Relaxed structures: In0.5Al0.5As/In0.5Al0.5As0.875Sb0.125 on InP(001)

Each layer is strained to the substrate's lattice, and an alloy is one quasirandom cell.

A superlattice of the two layers (Al24As45In24Sb3), relaxed in r2SCAN:
96
Lattice="8.3226 0 0 0 8.3226 0 0 0 35.4537" pbc="T T T"
Al 8.319 4.197 0.634
Al 4.152 4.183 0.681
In 0.018 8.287 0.713
Al 4.137 8.303 0.703
As 2.065 4.161 1.994
As 6.244 4.273 2.026
As 2.193 0.005 2.159
As 6.126 8.22 2.152
In 2.112 2.134 3.646
In 6.208 2.122 3.577
In 2.114 6.193 3.642
Al 6.207 6.207 3.572
As 8.197 6.236 5.006
As 8.303 2.081 5.132
As 4.291 6.122 5.12
As 4.181 2.191 5.239
Al 4.202 4.194 6.641
In 8.276 4.198 6.646
In 4.202 8.284 6.635
In 8.275 8.28 6.64
As 2.187 4.276 8.049
As 6.125 4.165 8.171
As 2.079 8.215 8.162
As 6.238 0 8.286
In 2.119 2.117 9.567
Al 6.211 2.116 9.569
Al 2.115 6.21 9.561
Al 6.211 6.209 9.566
As 8.318 6.116 10.863
As 8.212 2.198 10.973
As 4.171 6.24 10.978
As 4.283 2.079 11.086
Al 4.197 4.19 12.385
Al 8.283 4.194 12.398
Al 4.214 8.29 12.393
In 8.265 8.285 12.358
As 2.173 0.002 13.72
As 2.09 4.163 13.665
As 6.225 4.273 13.817
As 6.145 8.22 13.923
In 2.118 2.087 15.264
In 2.12 6.237 15.265
Al 6.208 6.213 15.347
In 6.207 2.117 15.356
As 8.258 6.174 16.723
As 0.047 2.149 16.836
As 4.231 6.248 16.843
As 4.116 2.067 16.953
Al 0.121 4.196 18.165
Al 4.064 4.19 18.21
In 0.004 8.288 18.306
Al 4.153 8.29 18.286
Sb 6.267 4.15 19.613
As 6.124 -0.001 19.738
As 2.08 4.275 19.666
As 2.194 8.22 19.78
In 2.117 2.116 21.221
Al 2.106 6.217 21.21
In 6.221 6.274 21.338
In 6.208 2.037 21.357
As 0.141 6.253 22.691
As 0.036 2.063 22.815
As 4.021 6.129 22.756
As 4.125 2.175 22.921
In 0.046 4.195 24.324
Al 4.125 4.215 24.291
In 0.063 8.281 24.345
In 4.118 8.256 24.291
As 6.122 4.295 25.724
As 2.218 4.184 25.846
As 6.229 8.197 25.836
As 2.116 8.297 25.951
Al 2.213 2.09 27.187
In 6.112 2.115 27.217
Al 2.121 6.226 27.274
Al 6.202 6.211 27.277
As 0.016 6.154 28.584
Sb 0.111 2.173 28.708
As 4.143 6.262 28.707
As 4.025 2.055 28.822
Al 4.028 4.197 30.081
Al 0.15 4.315 30.186
In 0.021 8.202 30.239
Al 4.113 8.282 30.193
Sb 6.219 4.18 31.508
As 6.116 8.299 31.618
As 2.129 4.303 31.65
As 2.186 8.207 31.742
In 6.202 2.032 33.217
In 2.11 2.113 33.164
Al 2.133 6.232 33.201
In 6.172 6.283 33.261
As 0.103 6.166 34.611
As -0.001 2.157 34.724
As 4.151 2.075 34.836
As 4.035 6.249 34.774
